Trigonal FeZnTi2O6 from first principles

FeZnTi2O6 was modelled from FeZnSn2O6 (R3; itself a constructed crystal) by replacing Sn by Ti.

Method
We optimised the atoms and lattice with plane-wave r2SCAN in VASP, keeping the symmetry. We then ran the hybrid HSE06 (VASP) on the result. For comparison we relaxed it with PBEsol (GPAW) and the machine-learned potential PET-OMat-S.

Computing times, on virtual CPUs of a shared Intel Xeon server
Method | k-points | One run
r2SCAN (VASP) | 7×7×7 | not given
PBEsol (GPAW) | 7×7×7 | 3.6 min on 8 CPUs
HSE06 (VASP) | 4×4×4 | not given
PET-OMat-S | n/a | under 1 s on 1 CPU
PBEsol+DMFT (w2dynamics) | 8×8×8 | not given
One run is the wall time to compute the 10-atom cell from scratch, at fixed geometry with those k-points, plus any analysis of its bands, orbitals and charges, which differs between methods. DMFT's k-points and times are for primitive cells, which can have fewer atoms, and one run covers its bands and all the iterations of its loop.

The density of states is a broadened average over interpolated bands, and can be 20% or more from the value at the Fermi level itself. The spins were started parallel, and another order may lie lower.

Structure
{"space_group": "R3 (No. 146, hexagonal axes)", "abc_angstrom": [5.101, 5.101, 13.79], "angles": [90, 90, 120], "sites": [["O", "9b", 0.0136, 0.6457, 0.0534], ["O", "9b", 0.3675, 0.0157, 0.2128], ["Fe", "3a", 0, 0, 0.2798], ["Zn", "3a", 0, 0, 0.9949], ["Ti", "3a", 0, 0, 0.4857], ["Ti", "3a", 0, 0, 0.7815]]}

Properties
Property | Method and value
Band gap (eV) | r2SCAN gives 0.35, HSE06 gives 2.09, PBEsol gives 0.00
Formation energy (eV/atom) | r2SCAN gives −2.626, PBEsol gives −2.326
Spin moment per atom (μB) | r2SCAN gives 0.40, HSE06 gives 0.40, PBEsol gives 0.40
Volume per atom (Å³) | r2SCAN gives 10.36, PBEsol gives 10.21, PET-OMat-S gives 10.82
Bulk modulus (GPa) | PET-OMat-S gives 164
Density of states at E_F (states/eV per atom) | PBEsol gives 0.53

In r2SCAN the valence edge is mainly Fe d; the conduction edge is mainly Fe d and Ti d. Dynamical mean-field theory (PBEsol+DMFT in w2dynamics; U = 7.2 eV and J = 0.82 eV on Fe d; a static U of 8 eV on O p) describes the paramagnet at 600 K. Such results depend on U and J, and a gap is typically 0.6 eV off. The paramagnet is an insulator, whose states are 89% Fe d just below the gap and 4% just above. It has a gap of about 1.2 eV and unscreened d moments of up to 3.8 μB.

Stability
At 0 K, PET-OMat-S finds no imaginary vibration in a supercell of 80 atoms.